Relaxed surfaces of LaCo2AsN (Cmcm)

Miller indices refer to the conventional cell with roughly a = 3.7 Å, b = 11.1 Å, c = 7.1 Å. A slab's termination, or an adsorbate's site, needn't be the most stable one. Unless it was free, the lattice is the bulk crystal's, which may come from another functional.

A (112) slab (6 As, 12 Co, 6 La and 6 N atoms, net moment 3.1 μB), relaxed in RPBE:
30
Lattice="5.9021 0 0 2.4675 10.0728 0 0 0 22.034" pbc="T T F"
As 1.593 0.388 8.015
Co 2.926 2.309 8.219
La 4.787 4.917 8.406
N 5.891 7.262 8.396
N 4.656 2.289 8.451
La 6.998 9.652 8.515
Co 4.329 8.12 8.559
Co 7.494 6.581 8.846
Co 6.315 2.159 9.085
As 1.779 4.224 9.066
As 2.844 7.86 10.413
Co 4.178 9.975 10.411
La 3.591 2.345 10.921
Co 2.931 5.472 10.874
N 4.668 4.751 11.017
N 5.902 9.788 11.017
La 5.745 7.158 11.113
Co 6.405 4.031 11.16
As 0.591 1.643 11.621
Co 7.626 9.601 11.623
Co 3.021 7.344 12.949
As 1.655 5.279 12.968
Co 1.842 2.922 13.188
Co 5.007 1.383 13.475
La 4.807 9.923 13.519
N 3.446 2.241 13.638
La 4.55 4.586 13.628
N 4.68 7.214 13.583
Co 6.41 7.194 13.815
As 7.744 9.115 14.019

A (112) slab with N added as an adsorbate (6 As, 12 Co, 6 La and 7 N atoms, net moment 1.6 μB), relaxed in RPBE with the first 16 atoms held:
31
Lattice="5.9021 0 0 2.4675 10.0728 0 0 0 22.034" pbc="T T F"
As 1.593 0.388 6.765
Co 2.926 2.309 6.969
N 5.891 7.262 7.146
N 4.656 2.289 7.201
La 4.787 4.917 7.156
Co 4.329 8.12 7.309
La 6.998 9.652 7.265
Co 7.494 6.581 7.596
Co 6.315 2.159 7.835
As 1.779 4.224 7.816
As 2.844 7.86 9.163
Co 4.178 9.975 9.161
Co 2.931 5.472 9.624
La 3.591 2.345 9.671
N 4.668 4.751 9.767
N 5.902 9.788 9.767
Co 6.396 4.04 9.929
La 5.734 7.16 9.878
As 0.554 1.618 10.25
Co 7.632 9.621 10.389
As 1.662 5.31 11.686
Co 3.034 7.362 11.708
N 3.39 2.213 12.173
Co 1.58 2.906 12.152
N 4.679 7.225 12.35
La 4.846 10.003 12.268
Co 5.169 1.524 12.37
La 4.528 4.489 12.475
Co 6.401 7.177 12.573
As 7.737 9.114 12.769
N 6.149 2.675 13.23
